Relaxed structures from a DFT study of interstitial O in amorphous Ga-Zn oxide (Ga:Zn = 1:2)

They can include metastable forms and reference structures, such as a clean host or a free molecule. Learned potentials proposed many of the starting structures, and made any amorphous part.

A periodic cell (Ga24O85Zn48, charge -2), relaxed in HSE06:
157
Lattice="12.6149 0 0 0 12.6149 0 0 0 12.6149" pbc="T T T"
Ga 1.236 7.27 0.15
Zn 6.286 1.255 0.249
Zn 4.063 5.791 0.294
O 11.234 0.564 0.622
O 4.582 12.546 0.669
Zn 11.954 2.418 0.895
O 0.988 3.424 0.907
O 1.451 12.561 0.895
O 8.306 0.762 1.02
Zn 6.652 4.061 0.97
Zn 10.581 6.817 1.007
O 12.317 7.772 0.974
O 8.609 4.426 1.078
O 9.108 8.103 1.101
O 4.386 9.252 1.181
O 2.486 6.67 1.341
O 5.525 5.471 1.398
Ga 8.157 11.543 1.496
Ga 3.055 0.201 1.676
Zn 5.056 10.862 1.744
Zn 12.45 12.582 1.924
O 6.328 2.302 2.15
Zn 3.252 8.328 2.336
O 3.206 1.89 2.492
O 9.47 10.745 2.465
O 6.648 11.397 2.528
Ga 1.604 2.864 2.556
O 0.014 1.918 2.745
Ga 12.607 8.221 2.734
Ga 9.352 8.877 2.718
O 10.521 6.136 2.832
O 1.548 9.156 2.833
Zn 8.875 5.145 2.893
Zn 8.101 1.971 2.998
O 3.132 11.58 3.029
Zn 2.09 6.038 3.201
Ga 4.905 2.24 3.305
Zn 5.275 5.678 3.251
O 11.099 8.95 3.439
O 1.728 4.245 3.731
O 3.79 6.939 3.658
O 12.484 11.878 3.697
Zn 10.841 10.876 3.828
O 7.157 5.705 3.861
O 0.421 6.85 3.917
Zn 1.492 10.73 3.888
O 8.955 3.458 4.058
O 4.715 3.888 4.073
O 8.573 0.571 4.188
O 8.314 8.696 4.247
Zn 6.975 12.147 4.247
O 5.271 0.75 4.461
Zn 12.354 1.053 4.477
Ga 11.161 6.277 4.627
Zn 3.906 11.942 4.741
Ga 7.555 7.137 4.958
O 11.619 4.405 5.061
Zn 3.938 8.008 5.242
Ga 0.778 3.959 5.283
O 9.398 6.332 5.278
O 1.04 2.129 5.395
Ga 10.228 3.242 5.392
O 3.901 10.034 5.397
Zn 7.773 4.514 5.519
Zn 0.852 7.934 5.634
O 5.905 7.954 5.594
O 0.793 9.954 5.745
Zn 9.449 0.202 5.839
O 10.962 1.555 5.76
Zn 8.748 9.776 5.848
O 10.379 10.979 5.756
O 7.252 11.078 5.849
Ga 4.803 3.859 5.903
Zn 5.759 9.844 6.021
O 6.482 3.068 6.143
O 11.801 7.194 6.165
O 2.705 12.413 6.189
Zn 5.358 1.266 6.357
O 3.804 2.455 6.48
O 2.517 7.45 6.463
Ga 2.272 1.502 6.626
O 4.412 5.41 6.715
O 7.378 6.102 6.684
Ga 11.934 10.533 6.744
O 1.385 4.658 6.833
Zn 2.467 10.551 6.777
O 9.241 3.695 6.909
Zn 9.144 6.84 7.141
Ga 2.714 5.838 7.275
Zn 5.715 6.745 7.284
Zn 7.819 2.43 7.439
O 8.521 0.552 7.545
Zn 12.065 1.4 7.487
O 8.715 8.813 7.603
O 12.591 12.06 7.602
Zn 7.069 11.672 7.819
O 5.625 0.346 7.943
O 5.772 10.131 7.945
Zn 11.719 7.352 8.025
O 1.286 1.939 8.125
O 11.428 9.413 8.13
O 2.706 9.731 8.478
Zn 10.084 4.248 8.649
Zn 1.111 3.939 8.734
O 10.107 6.303 8.681
O 10.688 1.997 8.762
O 5.317 7.774 8.85
Zn 7.124 8.88 8.923
Ga 4.439 9.436 8.938
Ga 9.692 9.853 8.961
Ga 9.52 0.641 9.118
O 2.635 5.387 9.085
O 10.37 11.612 9.101
O 7.097 2.394 9.202
O 11.888 4.279 9.41
O 7.966 10.664 9.367
Ga 12.155 11.838 9.396
Ga 5.598 1.344 9.469
O 0.192 7.309 9.622
O 4.077 2.302 9.654
Zn 2.321 1.489 9.84
O 5.867 4.973 9.931
Zn 4.099 4.208 10.108
Zn 2.224 6.883 10.282
Zn 9.281 6.865 10.336
Zn 12.063 8.921 10.347
Zn 2.182 10.318 10.26
Zn 11.867 2.513 10.357
Ga 7.091 3.739 10.427
O 8.799 4.442 10.411
O 12.375 0.648 10.499
Zn 5.867 6.793 10.524
O 10.088 8.86 10.535
O 1.252 2.977 10.622
Zn 12.006 5.792 10.578
O 7.577 7.777 10.645
O 0.281 10.627 10.565
O 2.568 12.338 10.644
O 4.277 10.083 10.694
O 8.935 0.625 10.853
Zn 7.605 11.737 10.941
O 5.98 0.255 10.955
O 4.135 6.973 11.351
Zn 4.32 11.959 11.374
O 1.909 8.485 11.534
O 1.029 5.746 11.701
Zn 0.909 12.416 11.737
O 10.47 5.971 11.847
O 6.72 2.948 12.026
Ga 1.768 4.045 11.997
O 3.542 4.176 11.988
Zn 8.571 8.941 12.031
O 10.57 2.83 12.133
Ga 9.514 4.383 12.122
Zn 3.909 8.736 12.058
Ga 9.698 1.099 12.424
O 7.895 10.685 12.51
